Relaxed surfaces of ZrTiB4 (P6/mmm)

Miller indices refer to the conventional cell with roughly a = 3.1 Å, c = 6.8 Å. A slab's termination, or an adsorbate's site, needn't be the most stable one. Unless it was free, the lattice is the bulk crystal's, which may come from another functional.

A (10-12) slab (20 B, 5 Ti and 5 Zr atoms), relaxed in r2SCAN:
30
Lattice="3.0959 0 0 0 8.651 0 0 0 24.2558" pbc="T T F"
B 1.548 3.446 7.609
B 0 7.983 7.775
Zr 0 5.35 7.865
Ti 1.548 0.986 7.991
B 0 2.847 8.117
B 1.548 7.349 8.253
B 0 1.701 9.601
B 1.548 6.196 9.692
Zr 1.548 3.672 10.045
Ti 0 7.981 10.066
B 1.548 1.14 10.308
B 0 5.637 10.387
B 1.548 0.029 11.729
B 0 4.54 11.836
Zr 0 2.003 12.128
Ti 1.548 6.329 12.128
B 0 8.118 12.42
B 1.548 3.978 12.527
B 1.548 2.867 13.948
B 0 7.021 13.869
Zr 1.548 0.335 14.211
Ti 0 4.677 14.19
B 1.548 6.462 14.564
B 0 2.306 14.655
B 1.548 5.309 16.003
B 0 1.16 16.139
Ti 1.548 3.021 16.265
Zr 0 7.308 16.391
B 0 4.674 16.481
B 1.548 0.561 16.647

A (11-24) slab (36 B, 9 Ti and 9 Zr atoms), relaxed in r2SCAN:
54
Lattice="5.3623 0 0 0 9.1883 0 0 0 24.3003" pbc="T T F"
B 0.822 2.691 7.631
B 4.54 2.691 7.631
Zr 0 5.096 7.577
Ti 0 0.423 7.7
B 0.833 7.489 7.792
B 4.529 7.489 7.792
B 1.786 1.586 8.572
B 3.576 1.586 8.572
Zr 2.681 3.978 8.647
B 1.78 6.357 8.706
B 3.582 6.357 8.706
Ti 2.681 8.55 8.714
B 0.893 0.565 9.81
B 4.469 0.565 9.81
Zr 0 2.948 9.915
B 0.891 5.319 9.904
B 4.471 5.319 9.904
Ti 0 7.513 9.936
B 1.79 8.691 10.931
B 3.572 8.691 10.931
Zr 2.681 1.882 10.994
B 1.792 4.268 11.045
B 3.571 4.268 11.045
Ti 2.681 6.471 10.995
B 0.898 7.647 12.088
B 4.465 7.647 12.088
Zr 0 0.843 12.15
B 0.898 3.228 12.213
B 4.465 3.228 12.213
Ti 0 5.437 12.15
Ti 2.681 4.403 13.305
B 1.792 6.607 13.256
B 3.571 6.607 13.256
Zr 2.681 8.993 13.306
B 1.79 2.184 13.37
B 3.572 2.184 13.37
Ti 0 3.362 14.364
B 0.891 5.556 14.397
B 4.471 5.556 14.397
Zr 0 7.927 14.385
B 0.893 1.121 14.49
B 4.469 1.121 14.49
Ti 2.681 2.325 15.587
B 1.78 4.517 15.594
B 3.582 4.517 15.594
B 1.786 0.1 15.728
B 3.576 0.1 15.728
Zr 2.681 6.897 15.653
B 0.833 3.386 16.508
B 4.529 3.386 16.508
Ti 0 1.263 16.6
Zr 0 5.779 16.723
B 0.822 8.184 16.669
B 4.54 8.184 16.669

A (20-23) slab (72 B, 18 Ti and 18 Zr atoms), relaxed in r2SCAN:
108
Lattice="3.0959 0 0 0 31.5619 0 0 0 25.4584" pbc="T T F"
B 0 16.984 7.632
B 1.548 0.937 7.734
Ti 1.548 18.588 7.708
Zr 1.548 30.072 8.021
B 0 0.657 8.138
B 1.548 12.504 8.06
Zr 0 14.423 8.075
B 0 28.184 8.057
B 1.548 16.432 8.212
B 0 11.973 8.641
B 1.548 27.682 8.653
B 0 8.462 8.766
Ti 1.548 10.127 8.761
B 1.548 24.187 8.802
Ti 0 25.859 8.788
B 0 19.616 9.142
B 1.548 3.95 9.192
Zr 0 5.864 9.192
B 1.548 7.896 9.324
Zr 1.548 21.667 9.267
B 0 23.64 9.369
B 0 31.278 9.723
B 0 3.461 9.82
B 1.548 15.499 9.779
Ti 1.548 1.597 9.854
Ti 0 17.336 9.916
B 1.548 19.169 9.905
B 0 11.045 10.265
B 1.548 26.792 10.284
Zr 1.548 13.054 10.448
Zr 0 28.818 10.429
B 0 15.044 10.536
B 1.548 30.823 10.492
B 1.548 6.942 10.896
Ti 0 8.762 11.032
B 1.548 10.584 11.038
B 0 22.717 10.964
Ti 1.548 24.518 11.075
B 0 26.342 11.061
B 0 2.506 11.409
B 1.548 18.248 11.47
Zr 1.548 4.493 11.583
Zr 0 20.254 11.57
B 0 6.483 11.66
B 1.548 22.247 11.713
Ti 0 0.201 12.098
B 0 14.153 12.11
B 1.548 29.941 12.071
B 1.548 2.032 12.165
Ti 1.548 15.966 12.164
B 0 17.779 12.228
B 1.548 9.672 12.59
B 0 25.448 12.622
Zr 0 11.681 12.729
Zr 1.548 27.462 12.729
B 0 29.476 12.837
B 1.548 13.691 12.869
B 0 5.583 13.23
Ti 1.548 7.397 13.295
B 0 9.21 13.349
B 1.548 21.331 13.293
Ti 0 23.162 13.36
B 1.548 24.984 13.387
B 1.548 1.116 13.745
B 0 16.88 13.799
Zr 0 3.109 13.888
Zr 1.548 18.87 13.876
B 1.548 5.115 13.988
B 0 20.857 14.05
B 1.548 12.779 14.421
Ti 0 14.601 14.427
B 0 28.582 14.398
Ti 1.548 30.407 14.384
B 0 0.645 14.494
B 1.548 16.421 14.563
B 0 8.319 14.922
Zr 1.548 10.308 15.011
B 1.548 24.102 14.967
Zr 0 26.107 15.029
B 0 12.318 15.194
B 1.548 28.132 15.174
Ti 0 6.026 15.542
B 1.548 4.194 15.553
B 0 19.902 15.638
Ti 1.548 21.766 15.604
B 1.548 7.864 15.68
B 0 23.647 15.735
B 1.548 15.466 16.134
B 0 31.285 16.089
Zr 1.548 1.696 16.191
B 0 3.747 16.316
Zr 0 17.499 16.266
B 1.548 19.413 16.267
Ti 1.548 13.236 16.698
B 0 14.9 16.692
Ti 0 29.066 16.671
B 1.548 30.737 16.657
B 0 11.389 16.817
B 1.548 27.243 16.806
B 1.548 6.93 17.246
B 0 22.706 17.32
Zr 0 8.939 17.383
B 1.548 10.858 17.398
Zr 1.548 24.853 17.437
B 0 26.74 17.401
B 1.548 22.426 17.725
Ti 1.548 4.775 17.751
B 0 6.378 17.826

A (21-32) slab (44 B, 11 Ti and 11 Zr atoms), relaxed in r2SCAN:
66
Lattice="7.4612 0 0 2.5692 7.7776 0 0 0 25.0979" pbc="T T F"
B 6.358 4.538 7.718
Zr 8.827 5.7 7.703
B 1.661 0.562 7.781
Ti 3.731 1.859 7.828
B 5.72 3.067 7.866
B 3.557 6.864 7.936
B 7.193 7.496 8.483
Zr 6.808 0.853 8.551
B 2.343 3.547 8.578
Ti 4.339 4.72 8.718
B 6.504 5.884 8.7
B 1.678 1.924 8.808
B 5.167 2.592 9.46
B 2.906 6.423 9.5
Zr 7.498 3.664 9.6
Ti 5.039 7.564 9.663
B 4.558 0.943 9.764
B 2.28 4.782 9.823
B 5.822 5.463 10.405
B 0.997 1.511 10.458
Ti 3.081 2.659 10.623
Zr 8.107 6.546 10.594
B 5.17 3.835 10.744
B 2.907 7.667 10.779
B 3.91 0.557 11.399
B 1.642 4.383 11.45
Zr 6.182 1.662 11.573
Ti 3.727 5.552 11.587
B 5.825 6.699 11.705
B 0.996 2.748 11.758
B 4.539 3.433 12.364
B 9.741 7.262 12.412
Ti 1.804 0.636 12.549
Zr 6.819 4.525 12.549
B 3.897 1.789 12.686
B 9.099 5.618 12.734
B 5.181 6.303 13.34
B 7.813 2.351 13.393
Ti 2.45 3.499 13.511
Zr 7.456 7.388 13.525
B 4.535 4.667 13.648
B 7.158 0.716 13.699
B 3.27 1.383 14.319
B 8.468 5.216 14.354
Zr 5.531 2.505 14.504
Ti 3.096 6.392 14.475
B 5.18 7.54 14.64
B 7.816 3.588 14.693
B 6.511 0.33 15.334
B 3.897 4.269 15.275
Ti 1.138 1.487 15.435
Zr 6.14 5.387 15.497
B 3.271 2.628 15.598
B 8.471 6.458 15.638
B 4.499 7.127 16.29
B 7.134 3.167 16.398
Ti 1.838 4.331 16.38
Zr 4.261 0.42 16.547
B 3.833 5.504 16.52
B 6.445 1.555 16.615
B 2.62 2.186 17.162
B 7.918 5.983 17.232
B 1.946 0.711 17.317
Ti 2.445 7.191 17.27
Zr 4.811 3.351 17.395
B 7.28 4.513 17.38

A (21-34) slab (48 B, 12 Ti and 12 Zr atoms), relaxed in r2SCAN:
72
Lattice="8.191 0 0 3.5104 7.9067 0 0 0 25.8456" pbc="T T F"
B 1.821 4.003 7.668
B 3.336 3.783 7.919
Zr 8.2 5.886 8.14
Ti 2.298 1.84 8.264
B 8.704 3.417 8.548
B 7.026 3.689 8.462
B 4.698 7.831 8.62
B 6.391 7.587 8.807
Zr 5.262 5.345 8.929
Ti 7.636 1.347 9.081
B 4.137 3.009 9.162
B 9.928 7.254 9.4
B 5.869 2.898 9.463
B 3.493 7.077 9.606
Zr 2.339 4.846 9.843
Ti 4.675 0.807 9.898
B 1.17 2.552 10.138
B 7.014 6.679 10.189
B 2.925 2.377 10.416
B 8.775 6.515 10.487
Ti 1.76 0.31 10.804
Zr 7.622 4.293 10.759
B 6.437 2.034 10.968
B 4.095 6.166 11.063
B 8.188 1.858 11.28
B 5.844 5.975 11.351
Zr 4.677 3.752 11.593
Ti 10.53 7.7 11.625
B 3.517 1.511 11.858
B 9.365 5.654 11.961
B 5.265 1.334 12.14
B 2.927 5.478 12.237
Zr 1.761 3.232 12.502
Ti 7.605 7.184 12.486
B 0.585 0.993 12.74
B 6.43 5.128 12.823
B 2.346 0.815 13.023
B 8.191 4.95 13.106
Zr 7.015 2.71 13.344
Ti 4.682 6.665 13.36
B 5.849 0.464 13.608
B 3.511 4.609 13.706
B 7.602 0.288 13.885
B 5.259 4.432 13.987
Ti 9.947 6.15 14.22
Zr 4.099 2.191 14.252
B 6.442 7.874 14.495
B 8.779 4.085 14.565
B 8.192 7.684 14.783
B 2.339 3.909 14.877
Ti 7.016 5.633 15.042
Zr 1.154 1.65 15.086
B 5.852 3.566 15.43
B 3.511 7.334 15.359
B 7.606 3.391 15.707
B 5.273 7.17 15.657
Ti 4.101 5.135 15.947
Zr 6.437 1.097 16.003
B 8.793 6.772 16.24
B 2.907 3.044 16.382
B 10.549 6.595 16.446
B 4.639 2.933 16.684
Ti 9.331 4.595 16.765
Zr 3.514 0.598 16.916
B 5.896 6.263 17.039
B 7.589 6.018 17.226
B 8.263 2.526 17.297
B 1.75 2.253 17.383
Ti 6.478 4.102 17.582
Zr 0.576 0.056 17.705
B 5.44 2.16 17.926
B 6.955 1.939 18.177

A (10-13) slab (48 B, 12 Ti and 12 Zr atoms), relaxed in r2SCAN:
72
Lattice="3.0959 0 0 0 21.0506 0 0 0 25.3757" pbc="T T F"
Zr 0 0.219 7.557
B 0 2.639 7.908
B 1.548 13.139 7.997
B 1.548 1.952 8.276
B 0 12.442 8.406
Ti 0 14.681 8.413
Ti 1.548 4.232 8.465
B 0 17.126 8.53
B 1.548 6.678 8.554
B 0 6.001 8.934
B 1.548 16.476 8.901
Zr 0 8.506 9.169
Zr 1.548 19.009 9.163
B 1.548 0.513 9.444
B 0 11.025 9.442
B 1.548 10.332 9.959
B 0 20.857 9.976
B 1.548 15.091 10.148
Ti 0 2.192 10.158
B 0 4.593 10.172
Ti 1.548 12.671 10.168
B 0 14.414 10.737
B 1.548 3.902 10.756
Zr 1.548 6.437 10.983
Zr 0 16.956 10.965
B 1.548 8.97 11.129
B 0 19.482 11.149
B 0 8.285 11.706
B 1.548 18.804 11.719
Ti 1.548 0.13 11.821
Ti 0 10.655 11.828
B 1.548 2.53 11.923
B 0 13.041 11.908
B 0 1.835 12.48
B 1.548 12.35 12.476
Zr 0 4.383 12.699
Zr 1.548 14.899 12.677
B 0 6.932 12.9
B 1.548 17.448 12.896
B 1.548 6.242 13.467
Ti 1.548 8.627 13.548
B 0 16.753 13.453
Ti 0 19.152 13.554
B 0 0.478 13.656
B 1.548 10.997 13.67
B 0 10.313 14.247
B 1.548 20.851 14.227
Zr 1.548 2.326 14.41
Zr 0 12.845 14.393
B 1.548 4.869 14.639
B 0 15.38 14.62
B 0 4.191 15.228
Ti 0 6.612 15.207
B 1.548 14.69 15.204
Ti 1.548 17.091 15.217
B 0 8.951 15.416
B 1.548 19.476 15.4
B 1.548 8.257 15.934
B 0 18.769 15.931
Zr 0 0.273 16.213
Zr 1.548 10.776 16.206
B 1.548 13.282 16.442
B 0 2.806 16.474
B 1.548 2.156 16.846
B 0 12.604 16.822
Ti 0 15.051 16.911
Ti 1.548 4.601 16.962
B 1.548 6.841 16.97
B 0 17.33 17.099
B 0 6.143 17.378
B 1.548 16.644 17.468
Zr 1.548 19.064 17.819

A (11-20) slab (28 B, 7 Ti and 7 Zr atoms), relaxed in r2SCAN:
42
Lattice="5.3623 0 0 0 6.7886 0 0 0 24.2877" pbc="T T F"
Zr 0 0 7.376
Ti 0 3.394 7.529
B 1.831 1.813 7.557
B 3.531 1.813 7.557
B 1.831 4.975 7.557
B 3.531 4.975 7.557
Zr 2.681 0 8.988
B 0.884 1.793 9.02
B 4.478 1.793 9.02
Ti 2.681 3.394 9.044
B 0.884 4.995 9.02
B 4.478 4.995 9.02
Zr 0 0 10.583
B 1.784 1.802 10.592
B 3.578 1.802 10.592
Ti 0 3.394 10.592
B 1.784 4.987 10.592
B 3.578 4.987 10.592
Zr 2.681 0 12.144
B 0.894 1.802 12.144
B 4.468 1.802 12.144
Ti 2.681 3.394 12.144
B 0.894 4.986 12.144
B 4.468 4.986 12.144
Zr 0 0 13.705
B 1.784 1.802 13.695
B 3.578 1.802 13.695
Ti 0 3.394 13.696
B 1.784 4.987 13.695
B 3.578 4.987 13.695
Ti 2.681 3.394 15.244
Zr 2.681 0 15.3
B 0.884 1.793 15.268
B 4.478 1.793 15.268
B 0.884 4.995 15.268
B 4.478 4.995 15.268
B 1.831 1.813 16.73
B 3.531 1.813 16.73
B 1.831 4.975 16.73
B 3.531 4.975 16.73
Ti 0 3.394 16.758
Zr 0 0 16.911

A (10-13) slab (24 B, 6 Ti and 6 Zr atoms), relaxed in r2SCAN with the first 14 atoms held:
36
Lattice="3.0959 0 0 1.5479 10.5253 0 0 0 25.1461" pbc="T T F"
B 1.548 3.895 10.729
Zr 1.548 6.427 10.959
B 1.548 8.96 11.188
Ti 1.548 0.14 11.823
B 3.096 8.277 11.765
B 1.548 2.529 11.882
B 3.096 1.846 12.458
Zr 3.096 4.379 12.688
B 3.096 6.911 12.917
B 1.548 6.228 13.494
B 3.096 0.48 13.611
Ti 1.548 8.617 13.552
B 3.096 10.322 14.188
Zr 1.548 2.33 14.417
Zr 3.096 0.188 7.557
B 3.096 2.607 7.888
B 1.548 1.925 8.266
Ti 1.548 4.203 8.439
B 1.548 6.613 8.531
B 3.096 5.96 8.889
Zr 3.096 8.479 9.194
B 1.548 0.499 9.443
B 1.548 10.323 9.986
Ti 3.096 2.175 10.141
B 3.096 4.573 10.145
B 1.548 4.849 14.64
B 3.096 4.167 15.223
Ti 3.096 6.597 15.222
B 3.096 8.951 15.401
B 1.548 8.25 15.925
Zr 3.096 0.249 16.187
B 3.096 2.759 16.445
B 1.548 2.073 16.827
Ti 1.548 4.567 16.966
B 1.548 6.817 16.968
B 3.096 6.113 17.383

A (21-33) slab (48 B, 12 Ti and 12 Zr atoms), relaxed in r2SCAN with the first 27 atoms held:
72
Lattice="7.4612 0 0 -0.6423 8.1658 0 0 0 26.0671" pbc="T T F"
B 6.538 2.862 11.137
B 2.604 1.965 11.199
Ti 0.519 6.496 11.168
B 2.604 0.205 11.508
Zr 4.25 3.856 11.631
B 5.896 7.506 11.753
Ti 0.519 1.215 12.093
B 1.962 4.849 12.124
B 5.896 5.746 12.062
B 1.962 3.089 12.433
Zr 3.608 6.739 12.555
B 5.896 2.224 12.678
B 5.896 0.464 12.987
Ti -0.123 4.098 13.018
B 1.319 7.733 13.049
B 1.319 5.973 13.357
Zr 3.608 1.458 13.48
B 5.253 5.108 13.603
B 5.253 3.348 13.911
Ti 6.696 6.982 13.943
B 1.319 2.451 13.974
B 1.319 0.691 14.282
Zr 2.965 4.341 14.405
B 4.611 7.992 14.528
B 4.611 6.231 14.836
Ti 6.696 1.7 14.868
B 0.677 5.335 14.899
B 3.81 6.672 7.691
Zr 6.245 0.507 7.939
B 3.769 5.15 7.965
B 0.36 4.031 8.288
B 0.321 2.412 8.411
B 4.017 1.48 8.519
Ti 1.777 6.024 8.486
B 3.255 7.953 8.625
Zr 5.531 3.38 8.786
B -0.23 7.057 9.018
B -0.259 5.289 9.241
Ti 1.796 0.743 9.335
B 3.228 4.324 9.306
B 3.288 2.581 9.628
Zr 4.945 6.26 9.76
B 7.162 1.733 9.896
B 6.534 8.145 10.194
Ti 1.169 3.586 10.279
B 2.61 7.25 10.278
B 2.61 5.492 10.585
Zr 4.913 0.958 10.732
B 6.528 4.621 10.812
B 0.678 3.582 15.22
B 4.606 2.706 15.438
Zr 2.313 7.235 15.356
Ti 6.054 4.599 15.734
B 0.679 0.053 15.843
B 4.613 0.948 15.773
B 0.046 6.457 16.164
Zr 2.268 1.957 16.289
B 3.934 5.6 16.368
B 3.962 3.842 16.654
Ti 5.422 7.452 16.695
B 0.005 2.935 16.777
B 0.002 1.16 17.014
Zr 1.653 4.813 17.281
B 3.978 0.274 17.416
Ti 5.436 2.232 17.556
B 6.803 5.785 17.646
B 3.288 6.694 17.604
B 6.731 4.089 17.858
Zr 0.95 7.751 18.091
B 3.441 3.17 18.185
B 3.413 1.56 18.332
Ti 4.784 5.016 18.395

A (0001) slab (8 B, 2 Ti and 2 Zr atoms), relaxed in r2SCAN with the first 6 atoms held:
12
Lattice="3.0959 0 0 -1.5479 2.6811 0 0 0 26.7682" pbc="T T F"
B 1.548 0.894 10.671
B 0 1.787 10.671
Zr 0 0 12.48
B 1.548 0.894 14.289
B 0 1.787 14.289
Ti 0 0 15.874
B 1.548 0.894 7.566
B 0 1.787 7.566
Ti 0 0 9.033
B 1.548 0.894 17.464
B 0 1.787 17.464
Zr 0 0 19.195
